Relaxed structures from a DFT study of Li on Zn's site at the inversion domain boundary of the type IDB* on (10-10) in ZnO (P63mc)

They can include metastable forms and reference structures, such as a clean host or a free molecule. Learned potentials proposed many of the starting structures, and made any amorphous part.

A guest at one site (LiO144Zn143, charge -1), relaxed in r2SCAN:
288
Lattice="9.7068 0 0 0 10.4233 0 0 0 33.7427" pbc="T T T"
O -0.001 3.191 0.872
O 3.237 3.191 0.872
O 6.471 3.19 0.875
Zn 0 5.169 0.897
Zn 3.236 5.169 0.897
Zn 6.471 5.168 0.898
O 0 8.403 0.873
O 3.236 8.403 0.873
O 6.471 8.402 0.873
Zn 0 10.383 0.891
Zn 3.236 10.383 0.891
Zn 6.471 10.381 0.889
O 1.618 0.587 1.802
O 4.855 0.588 1.803
O 8.088 0.588 1.803
Zn 1.618 2.566 1.827
Zn 4.852 2.567 1.832
Zn 8.091 2.567 1.832
O 1.618 5.802 1.81
O 4.853 5.799 1.814
O 8.089 5.799 1.814
Zn 1.618 7.779 1.825
Zn 4.853 7.776 1.824
Zn 8.089 7.776 1.824
O 1.618 3.202 3.668
O 4.853 3.196 3.679
O 8.09 3.196 3.679
Zn 1.618 5.177 3.703
Zn 4.847 5.171 3.705
Zn 8.096 5.171 3.705
O 1.618 8.416 3.675
O 4.855 8.413 3.675
O 8.087 8.413 3.675
Zn 1.618 10.398 3.696
Zn 4.852 10.395 3.693
Zn 8.09 10.395 3.693
O 3.239 0.6 4.596
O 6.471 0.6 4.606
O 9.704 0.6 4.596
Zn 6.471 2.58 4.632
O 0.001 5.813 4.614
O 3.234 5.812 4.615
O 6.471 5.805 4.613
Zn 0.001 7.783 4.621
Zn 3.235 7.783 4.621
Zn 6.471 7.779 4.615
Zn 0.014 2.583 4.658
Zn 3.222 2.583 4.659
Zn 0.016 0.02 6.502
Zn 3.22 0.019 6.502
O 0.005 3.204 6.48
O 3.23 3.204 6.481
O 6.472 3.206 6.495
Zn 0.023 5.14 6.509
Zn 3.213 5.14 6.51
Zn 6.472 5.18 6.504
O 3.245 8.443 6.466
O 6.471 8.426 6.473
O 9.698 8.444 6.466
Zn 6.471 10.41 6.495
O 1.618 0.544 7.398
O 4.86 0.583 7.402
O 8.082 0.583 7.403
Li 1.618 2.579 7.388
Zn 4.815 2.622 7.384
Zn 8.128 2.622 7.384
O 1.618 5.85 7.384
O 4.848 5.804 7.394
O 8.095 5.805 7.394
Zn 4.846 7.827 7.378
Zn 8.097 7.828 7.378
Zn 1.618 7.87 7.383
Zn 1.618 0.704 9.315
Zn 1.618 5.827 9.34
Zn 4.847 0.636 9.362
Zn 8.094 0.635 9.362
O 1.618 2.675 9.363
O 4.858 2.659 9.366
O 8.084 2.659 9.366
Zn 4.85 5.84 9.354
Zn 8.093 5.841 9.354
O 1.618 7.861 9.36
O 4.851 7.873 9.355
O 8.091 7.873 9.356
Zn 0.023 3.257 10.231
Zn 3.213 3.257 10.232
Zn 0.008 8.492 10.246
Zn 3.228 8.492 10.246
Zn 6.471 8.479 10.249
O 0.008 0.041 10.277
O 3.227 0.041 10.277
O 6.471 0.034 10.283
Zn 6.471 3.267 10.254
O 3.237 5.25 10.28
O 9.705 5.25 10.279
O 6.471 5.252 10.28
Zn 0.004 0.686 12.124
Zn 3.231 0.686 12.125
Zn 6.471 0.682 12.136
Zn 0.001 5.891 12.13
Zn 3.234 5.891 12.13
Zn 6.471 5.892 12.135
O 0 7.867 12.143
O 3.236 7.867 12.143
O 6.471 7.867 12.145
O 3.241 2.658 12.152
O 6.471 2.656 12.152
O 9.702 2.658 12.152
O 1.618 0.052 13.078
O 4.851 0.052 13.077
O 8.092 0.052 13.076
Zn 1.618 3.282 13.051
Zn 4.852 3.286 13.06
Zn 8.091 3.286 13.06
O 1.618 5.264 13.078
O 4.854 5.266 13.079
O 8.089 5.266 13.079
Zn 1.618 8.497 13.055
Zn 4.851 8.498 13.056
Zn 8.091 8.498 13.056
Zn 1.618 0.685 14.929
Zn 4.852 0.684 14.93
Zn 8.09 0.684 14.93
O 1.618 2.663 14.944
O 4.854 2.662 14.949
O 8.088 2.662 14.949
Zn 1.618 5.894 14.931
Zn 4.853 5.896 14.933
Zn 8.089 5.896 14.933
O 1.618 7.873 14.943
O 4.853 7.874 14.944
O 8.089 7.874 14.944
O 0 0.057 15.879
O 3.235 0.057 15.88
O 6.471 0.058 15.878
Zn 0.001 3.29 15.863
Zn 3.235 3.29 15.863
Zn 6.471 3.291 15.866
O 0 5.269 15.88
O 3.236 5.269 15.88
O 6.471 5.27 15.881
Zn 0.001 8.502 15.863
Zn 3.235 8.502 15.863
Zn 6.471 8.503 15.863
Zn 0 0.684 17.737
Zn 3.236 0.684 17.737
Zn 6.471 0.684 17.736
O 0 2.663 17.745
O 3.235 2.663 17.745
O 6.471 2.663 17.747
Zn 0 5.896 17.738
Zn 3.236 5.896 17.738
Zn 6.471 5.896 17.738
O 0 7.875 17.744
O 3.236 7.875 17.744
O 6.471 7.875 17.744
O 1.618 0.057 18.682
O 4.854 0.057 18.681
O 8.089 0.057 18.681
Zn 1.618 3.29 18.669
Zn 4.853 3.29 18.669
Zn 8.09 3.29 18.669
O 1.618 5.268 18.682
O 4.853 5.268 18.682
O 8.089 5.268 18.682
Zn 1.618 8.501 18.668
Zn 4.853 8.501 18.668
Zn 8.089 8.501 18.668
Zn 1.618 0.678 20.546
Zn 4.854 0.678 20.546
Zn 8.089 0.678 20.546
O 1.618 2.658 20.545
O 4.853 2.658 20.545
O 8.089 2.658 20.545
Zn 1.618 5.89 20.547
Zn 4.853 5.89 20.547
Zn 8.089 5.89 20.547
O 1.618 7.87 20.544
O 4.853 7.87 20.544
O 8.089 7.87 20.544
O 0 0.05 21.483
O 3.236 0.05 21.483
O 6.471 0.05 21.483
Zn 0 3.286 21.468
Zn 3.236 3.286 21.468
Zn 6.471 3.286 21.468
O 0 5.262 21.484
O 3.236 5.262 21.484
O 6.471 5.262 21.484
Zn 0 8.498 21.468
Zn 3.236 8.498 21.468
Zn 6.471 8.498 21.468
O 0 2.642 23.34
O 3.236 2.642 23.34
O 6.471 2.642 23.34
O 0 7.853 23.34
O 3.236 7.853 23.34
O 6.471 7.853 23.339
Zn 0 0.66 23.361
Zn 3.236 0.66 23.361
Zn 6.471 0.66 23.361
Zn 0 5.871 23.362
Zn 3.236 5.871 23.362
Zn 6.471 5.871 23.362
O 1.618 0.054 24.274
O 4.854 0.054 24.274
O 8.089 0.054 24.274
Zn 1.618 3.236 24.255
Zn 4.854 3.236 24.255
Zn 8.089 3.236 24.255
O 1.618 5.266 24.275
O 4.854 5.266 24.275
O 8.089 5.266 24.275
Zn 1.618 8.448 24.254
Zn 4.854 8.448 24.254
Zn 8.089 8.448 24.254
Zn 1.618 0 26.245
Zn 4.853 0 26.245
Zn 8.089 -0.001 26.245
O 1.618 3.182 26.222
O 4.853 3.182 26.222
O 8.089 3.182 26.222
Zn 1.618 5.211 26.246
Zn 4.853 5.211 26.246
Zn 8.089 5.211 26.246
O 1.618 8.393 26.221
O 4.853 8.393 26.221
O 8.089 8.393 26.221
Zn 0 2.577 27.139
Zn 3.236 2.577 27.139
Zn 6.471 2.577 27.138
Zn 0 7.789 27.138
Zn 3.236 7.789 27.138
Zn 6.471 7.789 27.138
O 0 0.595 27.155
O 3.236 0.595 27.155
O 6.471 0.595 27.155
O 0 5.807 27.157
O 3.236 5.807 27.157
O 6.471 5.807 27.156
O 0 3.19 29.013
O 3.236 3.19 29.013
O 6.471 3.19 29.012
Zn 0 5.165 29.033
Zn 3.236 5.165 29.033
Zn 6.471 5.165 29.033
O 0 8.401 29.012
O 3.236 8.401 29.012
O 6.471 8.401 29.012
Zn 0 10.377 29.031
Zn 3.236 10.377 29.031
Zn 6.471 10.377 29.031
O 1.618 0.583 29.95
O 4.854 0.583 29.949
O 8.089 0.583 29.949
Zn 1.618 2.563 29.954
Zn 4.854 2.563 29.954
Zn 8.089 2.563 29.954
O 1.618 5.795 29.953
O 4.854 5.795 29.953
O 8.089 5.795 29.953
Zn 1.618 7.774 29.954
Zn 4.854 7.774 29.953
Zn 8.089 7.774 29.954
O 1.618 3.188 31.814
O 4.854 3.188 31.814
O 8.088 3.188 31.814
Zn 1.618 5.166 31.834
Zn 4.854 5.166 31.833
Zn 8.089 5.166 31.833
O 1.618 8.399 31.814
O 4.854 8.399 31.814
O 8.089 8.399 31.814
Zn 1.618 10.378 31.83
Zn 4.853 10.378 31.829
Zn 8.089 10.378 31.829
O 0 0.583 32.748
O 3.236 0.583 32.748
O 6.471 0.583 32.747
Zn 0 2.562 32.763
Zn 3.236 2.562 32.763
Zn 6.471 2.562 32.765
O 0 5.794 32.753
O 3.236 5.794 32.753
O 6.471 5.794 32.755
Zn 0 7.773 32.762
Zn 3.236 7.773 32.762
Zn 6.471 7.772 32.762

A guest at one site (LiO144Zn143, charge -1), relaxed in r2SCAN:
288
Lattice="9.7068 0 0 0 10.4233 0 0 0 33.7427" pbc="T T T"
O 0 3.203 0.877
O 3.234 3.202 0.876
O 6.472 3.202 0.876
Zn 0 5.181 0.894
Zn 3.234 5.18 0.892
Zn 6.473 5.18 0.892
O 0 8.417 0.87
O 3.237 8.412 0.87
O 6.47 8.412 0.87
Zn 0 10.398 0.904
Zn 3.233 10.391 0.895
Zn 6.474 10.391 0.895
O 1.622 0.599 1.808
O 4.853 0.599 1.804
O 8.084 0.599 1.809
Zn 1.616 2.573 1.834
Zn 4.853 2.575 1.824
Zn 8.091 2.573 1.834
O 1.618 5.815 1.804
O 4.853 5.81 1.807
O 8.088 5.815 1.804
Zn 1.616 7.794 1.825
Zn 4.853 7.789 1.822
Zn 8.09 7.794 1.825
O 1.617 3.223 3.679
O 4.853 3.213 3.677
O 8.09 3.223 3.679
Zn 1.61 5.198 3.695
Zn 4.853 5.191 3.694
Zn 8.097 5.198 3.695
O 1.624 8.425 3.67
O 4.853 8.418 3.675
O 8.083 8.425 3.67
Zn 1.591 10.411 3.722
Zn 4.853 10.398 3.693
Zn 8.116 10.411 3.723
O 0 0.615 4.6
O 3.241 0.608 4.602
O 6.465 0.608 4.602
Zn 0 2.546 4.628
Zn 3.23 2.579 4.613
Zn 6.476 2.579 4.613
O 0 5.843 4.601
O 3.236 5.82 4.609
O 6.47 5.82 4.609
Zn 0 7.838 4.644
Zn 3.23 7.799 4.618
Zn 6.476 7.799 4.618
O 3.23 3.221 6.476
O 6.476 3.221 6.476
O 0 3.256 6.47
Zn 0 5.227 6.488
Zn 3.225 5.197 6.495
Zn 6.481 5.197 6.495
O 0 8.442 6.474
O 3.242 8.428 6.479
O 6.465 8.428 6.479
Li 0 10.399 6.488
Zn 3.2 10.416 6.497
Zn 6.507 10.416 6.497
O 1.61 0.577 7.395
O 4.853 0.582 7.385
O 8.096 0.577 7.395
Zn 1.595 2.552 7.353
Zn 4.853 2.604 7.369
Zn 8.112 2.552 7.353
O 1.621 5.828 7.395
O 4.853 5.797 7.398
O 8.085 5.828 7.395
Zn 4.853 7.83 7.384
Zn 1.587 7.885 7.378
Zn 8.119 7.884 7.378
Zn 1.608 0.603 9.317
Zn 4.854 0.62 9.343
Zn 8.099 0.603 9.318
Zn 1.618 5.842 9.346
Zn 8.09 5.842 9.346
O 1.614 2.655 9.351
O 4.854 2.654 9.351
O 8.093 2.655 9.351
Zn 4.854 5.831 9.357
O 1.62 7.869 9.364
O 4.854 7.86 9.363
O 8.087 7.869 9.364
Zn 0 3.257 10.239
Zn 3.227 3.252 10.238
Zn 6.48 3.252 10.238
O 0 0.03 10.292
O 3.236 0.031 10.28
O 6.471 0.031 10.28
O 0 5.245 10.277
O 3.234 5.238 10.28
O 6.474 5.238 10.279
Zn 0 8.478 10.254
Zn 3.236 8.478 10.254
Zn 6.471 8.478 10.254
Zn 0 0.679 12.133
Zn 3.234 0.674 12.129
Zn 6.473 0.674 12.129
O 3.236 2.65 12.143
O 6.471 2.65 12.143
O 0 2.653 12.146
Zn 0 5.882 12.131
Zn 3.235 5.883 12.132
Zn 6.472 5.883 12.132
O 3.236 7.858 12.149
O 6.471 7.858 12.149
O 0 7.857 12.151
O 1.619 0.046 13.081
O 4.854 0.047 13.078
O 8.089 0.046 13.081
Zn 1.619 3.277 13.057
Zn 4.854 3.277 13.055
Zn 8.088 3.277 13.057
O 1.618 5.257 13.079
O 4.854 5.257 13.078
O 8.089 5.257 13.079
Zn 1.618 8.491 13.06
Zn 4.854 8.491 13.061
Zn 8.09 8.491 13.06
Zn 1.619 0.678 14.934
Zn 4.854 0.678 14.932
Zn 8.089 0.678 14.934
O 1.619 2.656 14.945
O 4.854 2.656 14.943
O 8.089 2.656 14.945
Zn 1.618 5.889 14.933
Zn 4.854 5.889 14.932
Zn 8.089 5.889 14.933
O 1.618 7.867 14.947
O 4.854 7.867 14.947
O 8.089 7.867 14.947
O 0 0.051 15.881
O 3.237 0.051 15.881
O 6.471 0.051 15.881
Zn 0 3.284 15.864
Zn 3.236 3.284 15.865
Zn 6.471 3.284 15.865
O 0 5.263 15.881
O 3.236 5.263 15.88
O 6.471 5.263 15.88
Zn 0 8.496 15.866
Zn 3.236 8.496 15.866
Zn 6.471 8.496 15.866
Zn 0 0.679 17.74
Zn 3.236 0.679 17.74
Zn 6.471 0.679 17.74
O 0 2.658 17.745
O 3.236 2.658 17.745
O 6.471 2.658 17.745
Zn 0 5.89 17.739
Zn 3.236 5.89 17.739
Zn 6.471 5.89 17.739
O 0 7.869 17.746
O 3.236 7.869 17.746
O 6.471 7.869 17.746
O 1.618 0.051 18.683
O 4.854 0.051 18.683
O 8.089 0.051 18.683
Zn 1.618 3.284 18.67
Zn 4.854 3.284 18.671
Zn 8.089 3.284 18.67
O 1.618 5.263 18.682
O 4.854 5.263 18.682
O 8.089 5.263 18.682
Zn 1.618 8.496 18.671
Zn 4.854 8.496 18.671
Zn 8.089 8.496 18.671
Zn 1.618 0.674 20.548
Zn 4.854 0.674 20.548
Zn 8.089 0.674 20.548
O 1.618 2.653 20.545
O 4.854 2.653 20.545
O 8.089 2.653 20.545
Zn 1.618 5.885 20.548
Zn 4.854 5.885 20.548
Zn 8.089 5.885 20.548
O 1.618 7.865 20.545
O 4.854 7.865 20.546
O 8.089 7.865 20.545
O 0 0.046 21.483
O 3.236 0.046 21.484
O 6.471 0.046 21.484
Zn 0 3.282 21.47
Zn 3.236 3.282 21.47
Zn 6.472 3.282 21.47
O 0 5.257 21.483
O 3.236 5.257 21.483
O 6.471 5.257 21.483
Zn 0 8.493 21.47
Zn 3.236 8.493 21.47
Zn 6.471 8.493 21.47
O 0 2.638 23.34
O 3.236 2.638 23.341
O 6.471 2.638 23.341
O 0 7.849 23.34
O 3.236 7.849 23.341
O 6.471 7.849 23.341
Zn 0 0.656 23.363
Zn 3.236 0.656 23.364
Zn 6.471 0.656 23.364
Zn 0 5.867 23.363
Zn 3.236 5.867 23.363
Zn 6.471 5.867 23.363
O 1.618 0.051 24.274
O 4.854 0.051 24.275
O 8.089 0.051 24.274
Zn 1.618 3.232 24.256
Zn 4.854 3.232 24.257
Zn 8.089 3.232 24.256
O 1.618 5.262 24.274
O 4.854 5.262 24.274
O 8.089 5.262 24.274
Zn 1.618 8.444 24.256
Zn 4.854 8.444 24.256
Zn 8.089 8.444 24.256
O 1.618 3.18 26.222
O 4.853 3.18 26.222
O 8.089 3.18 26.222
Zn 1.618 5.209 26.246
Zn 4.853 5.209 26.247
Zn 8.089 5.209 26.246
O 1.618 8.392 26.221
O 4.853 8.392 26.222
O 8.089 8.392 26.221
Zn 1.618 10.421 26.247
Zn 4.853 10.421 26.247
Zn 8.089 10.421 26.247
Zn 0 2.576 27.141
Zn 3.235 2.576 27.141
Zn 6.471 2.576 27.141
Zn 0 7.788 27.14
Zn 3.235 7.788 27.14
Zn 6.471 7.788 27.14
O 0 0.595 27.155
O 3.235 0.595 27.155
O 6.471 0.595 27.155
O 0 5.807 27.155
O 3.235 5.807 27.155
O 6.471 5.807 27.155
O 0 3.192 29.013
O 3.235 3.192 29.013
O 6.471 3.192 29.013
Zn 0 5.167 29.033
Zn 3.235 5.167 29.033
Zn 6.471 5.167 29.033
O 0 8.404 29.011
O 3.235 8.404 29.011
O 6.471 8.404 29.011
Zn 0 10.379 29.034
Zn 3.235 10.379 29.034
Zn 6.471 10.379 29.034
O 4.853 0.587 29.95
O 1.618 5.799 29.95
O 4.853 5.799 29.949
O 8.089 5.799 29.95
O 1.617 0.587 29.951
O 8.089 0.587 29.951
Zn 1.617 2.566 29.957
Zn 4.853 2.566 29.957
Zn 8.089 2.566 29.957
Zn 1.618 7.778 29.954
Zn 4.853 7.778 29.953
Zn 8.089 7.778 29.954
O 1.617 3.194 31.815
O 4.853 3.194 31.816
O 8.089 3.194 31.815
Zn 1.617 5.172 31.832
Zn 4.853 5.172 31.832
Zn 8.089 5.172 31.832
O 1.618 8.406 31.812
O 4.853 8.406 31.811
O 8.089 8.406 31.812
Zn 1.616 10.385 31.835
Zn 4.853 10.384 31.832
Zn 8.09 10.385 31.835
O 3.236 0.591 32.749
O 6.471 0.591 32.749
O 0 5.803 32.749
O 3.236 5.802 32.749
O 6.471 5.802 32.749
O 0 0.591 32.753
Zn 0 2.569 32.768
Zn 3.235 2.569 32.766
Zn 6.472 2.569 32.766
Zn 0 7.783 32.763
Zn 3.235 7.781 32.761
Zn 6.471 7.781 32.761

A guest at one site (LiO144Zn143, charge -1), relaxed in r2SCAN:
288
Lattice="9.7068 0 0 0 10.4233 0 0 0 33.7427" pbc="T T T"
O 3.233 3.213 0.875
O 6.471 3.213 0.875
O 9.705 3.22 0.866
Zn 3.227 5.187 0.902
Zn 6.477 5.187 0.902
Zn 9.706 5.194 0.899
O 3.236 8.429 0.872
O 6.468 8.429 0.873
O 9.706 8.433 0.872
Zn 3.232 10.411 0.891
Zn 6.472 10.411 0.891
Zn 9.706 10.415 0.892
O 1.619 0.617 1.796
O 4.852 0.617 1.803
O 8.085 0.617 1.796
Zn 4.852 2.6 1.833
O 1.615 5.835 1.812
O 4.852 5.822 1.81
O 8.089 5.836 1.812
Zn 1.616 7.81 1.827
Zn 4.852 7.799 1.819
Zn 8.089 7.81 1.827
Zn 1.603 2.603 1.861
Zn 8.101 2.603 1.861
Zn 1.588 0.036 3.697
Zn 8.116 0.036 3.697
O 1.619 3.227 3.68
O 4.852 3.216 3.693
O 8.085 3.227 3.68
Zn 1.597 5.161 3.697
Zn 4.852 5.19 3.693
Zn 8.108 5.161 3.697
O 4.852 8.435 3.676
O 1.623 8.458 3.673
O 8.082 8.458 3.674
Zn 4.852 10.419 3.683
O 3.241 0.615 4.61
O 6.463 0.615 4.61
O 9.705 0.623 4.607
Zn 3.196 2.599 4.597
Zn 6.508 2.599 4.597
Li 9.706 2.595 4.607
O 3.232 5.833 4.608
O 6.472 5.833 4.608
O 9.705 5.867 4.608
Zn 3.227 7.804 4.596
Zn 6.478 7.804 4.596
Zn 9.706 7.834 4.6
Zn 9.706 0.031 6.441
O 3.238 3.217 6.489
O 6.467 3.217 6.489
O 9.706 3.224 6.487
Zn 3.228 5.193 6.475
Zn 6.477 5.193 6.475
Zn 9.706 5.16 6.455
O 3.236 8.432 6.476
O 6.469 8.432 6.476
O -0.001 8.454 6.481
Zn 3.232 10.415 6.475
Zn 6.473 10.415 6.475
Zn 1.589 2.612 7.349
Zn 8.116 2.612 7.349
O 1.621 0.578 7.406
O 4.852 0.579 7.404
O 8.084 0.578 7.406
Zn 4.852 2.608 7.375
O 1.614 5.812 7.388
O 4.852 5.797 7.395
O 8.091 5.812 7.388
Zn 1.609 7.833 7.369
Zn 4.852 7.823 7.371
Zn 8.096 7.833 7.369
Zn 1.615 5.828 9.34
Zn 4.853 5.828 9.349
Zn 8.091 5.828 9.34
Zn 1.618 0.623 9.352
Zn 4.853 0.618 9.358
Zn 8.089 0.623 9.352
O 1.621 2.647 9.355
O 4.853 2.646 9.362
O 8.085 2.647 9.355
O 1.617 7.86 9.356
O 4.853 7.859 9.355
O 8.089 7.86 9.356
Zn 0 3.252 10.238
Zn 3.232 3.254 10.247
Zn 6.474 3.254 10.247
Zn 0 8.468 10.248
Zn 3.234 8.465 10.249
Zn 6.472 8.465 10.249
O 0 0.025 10.285
O 3.235 0.022 10.286
O 6.471 0.022 10.286
O 0 5.235 10.277
O 3.233 5.237 10.277
O 6.473 5.237 10.277
Zn 0 0.67 12.137
Zn 3.235 0.669 12.138
Zn 6.472 0.669 12.138
O 0 2.645 12.142
O 3.236 2.644 12.146
O 6.471 2.644 12.146
Zn 0 5.878 12.131
Zn 3.235 5.879 12.133
Zn 6.472 5.879 12.133
O 0 7.854 12.145
O 3.236 7.854 12.146
O 6.471 7.854 12.146
O 1.617 0.04 13.08
O 4.853 0.039 13.081
O 8.09 0.04 13.081
Zn 1.617 3.272 13.059
Zn 4.853 3.273 13.061
Zn 8.09 3.272 13.059
O 1.617 5.252 13.077
O 4.853 5.252 13.077
O 8.09 5.252 13.077
Zn 1.617 8.484 13.06
Zn 4.854 8.484 13.061
Zn 8.09 8.484 13.06
Zn 1.618 0.672 14.937
Zn 4.854 0.672 14.937
Zn 8.089 0.672 14.937
O 1.618 2.65 14.944
O 4.854 2.65 14.945
O 8.09 2.65 14.944
Zn 1.618 5.883 14.934
Zn 4.854 5.883 14.934
Zn 8.089 5.883 14.934
O 1.618 7.862 14.944
O 4.854 7.861 14.944
O 8.089 7.862 14.944
O 0 0.045 15.881
O 3.236 0.045 15.881
O 6.472 0.045 15.881
Zn 0 3.278 15.868
Zn 3.235 3.278 15.867
Zn 6.472 3.278 15.867
O 0 5.257 15.88
O 3.236 5.257 15.879
O 6.471 5.257 15.879
Zn 0 8.49 15.868
Zn 3.236 8.49 15.868
Zn 6.472 8.49 15.868
Zn 0 0.673 17.743
Zn 3.236 0.673 17.742
Zn 6.472 0.673 17.742
O 0 2.652 17.744
O 3.236 2.652 17.744
O 6.472 2.652 17.744
Zn 0 5.884 17.741
Zn 3.236 5.884 17.741
Zn 6.471 5.884 17.741
O 0 7.863 17.744
O 3.236 7.863 17.744
O 6.472 7.863 17.744
O 1.618 0.045 18.682
O 4.854 0.045 18.682
O 8.089 0.045 18.682
Zn 1.618 3.279 18.673
Zn 4.854 3.279 18.673
Zn 8.089 3.279 18.673
O 1.618 5.257 18.681
O 4.854 5.257 18.681
O 8.089 5.257 18.681
Zn 1.618 8.49 18.673
Zn 4.854 8.49 18.673
Zn 8.089 8.49 18.673
O 1.618 2.647 20.544
O 4.854 2.647 20.544
O 8.089 2.647 20.544
Zn 4.854 5.879 20.55
O 1.618 7.859 20.544
O 4.854 7.859 20.544
O 8.089 7.859 20.544
Zn 1.618 0.668 20.55
Zn 4.854 0.668 20.55
Zn 8.089 0.668 20.55
Zn 1.618 5.879 20.55
Zn 8.089 5.879 20.55
O 0 0.039 21.482
O 3.236 0.039 21.482
O 6.471 0.039 21.482
Zn 0 3.276 21.472
Zn 3.236 3.276 21.472
Zn 6.471 3.276 21.472
O 0 5.251 21.482
O 3.236 5.251 21.482
O 6.471 5.251 21.482
Zn 0 8.487 21.472
Zn 3.236 8.487 21.472
Zn 6.471 8.487 21.472
O 0 2.631 23.34
O 3.236 2.631 23.34
O 6.471 2.631 23.34
O 0 7.843 23.34
O 3.236 7.843 23.34
O 6.471 7.843 23.34
Zn 0 0.65 23.365
Zn 3.236 0.65 23.365
Zn 6.471 0.65 23.365
Zn 0 5.861 23.366
Zn 3.236 5.861 23.366
Zn 6.471 5.861 23.366
O 1.618 0.044 24.272
O 4.853 0.044 24.272
O 8.089 0.044 24.272
Zn 1.618 3.226 24.259
Zn 4.853 3.226 24.259
Zn 8.089 3.226 24.259
O 1.618 5.256 24.274
O 4.853 5.256 24.274
O 8.089 5.256 24.274
Zn 1.618 8.437 24.259
Zn 4.853 8.437 24.259
Zn 8.089 8.437 24.259
O 1.617 3.176 26.222
O 4.853 3.176 26.221
O 8.088 3.176 26.222
Zn 1.617 5.205 26.25
Zn 4.853 5.205 26.249
Zn 8.088 5.205 26.25
O 1.617 8.387 26.221
O 4.853 8.387 26.221
O 8.088 8.387 26.222
Zn 1.617 10.416 26.248
Zn 4.853 10.417 26.248
Zn 8.088 10.417 26.248
Zn -0.001 2.574 27.144
Zn 3.235 2.574 27.144
Zn 6.47 2.574 27.144
Zn -0.001 7.785 27.144
Zn 3.235 7.785 27.144
Zn 6.471 7.785 27.144
O -0.001 0.593 27.151
O 3.235 0.593 27.151
O 6.471 0.593 27.151
O -0.001 5.804 27.154
O 3.235 5.804 27.154
O 6.47 5.804 27.154
O -0.001 3.194 29.011
O 3.235 3.194 29.011
O 6.47 3.194 29.011
Zn -0.001 5.169 29.038
Zn 3.235 5.169 29.038
Zn 6.47 5.169 29.038
O -0.001 8.405 29.012
O 3.235 8.405 29.012
O 6.47 8.405 29.012
Zn -0.001 10.381 29.034
Zn 3.235 10.381 29.034
Zn 6.47 10.381 29.034
O 1.617 0.591 29.945
O 4.853 0.591 29.945
O 8.088 0.591 29.945
Zn 1.617 2.571 29.958
Zn 4.852 2.571 29.961
Zn 8.088 2.571 29.958
O 1.617 5.803 29.95
O 4.853 5.802 29.952
O 8.088 5.803 29.95
Zn 1.617 7.782 29.959
Zn 4.852 7.781 29.959
Zn 8.088 7.782 29.959
O 1.618 3.203 31.811
O 4.852 3.202 31.814
O 8.087 3.203 31.811
Zn 1.617 5.18 31.838
Zn 4.852 5.179 31.84
Zn 8.088 5.18 31.838
O 1.617 8.415 31.813
O 4.852 8.413 31.813
O 8.087 8.415 31.813
Zn 1.617 10.394 31.832
Zn 4.852 10.392 31.831
Zn 8.088 10.394 31.832
O 3.236 0.601 32.743
O 6.469 0.601 32.743
O 9.706 0.602 32.742
O 9.706 5.816 32.75
Zn 3.233 2.581 32.772
Zn 6.472 2.581 32.772
Zn 9.706 2.581 32.768
O 3.234 5.812 32.754
O 6.47 5.812 32.754
Zn 3.234 7.79 32.766
Zn 6.47 7.79 32.766
Zn 9.706 7.793 32.767
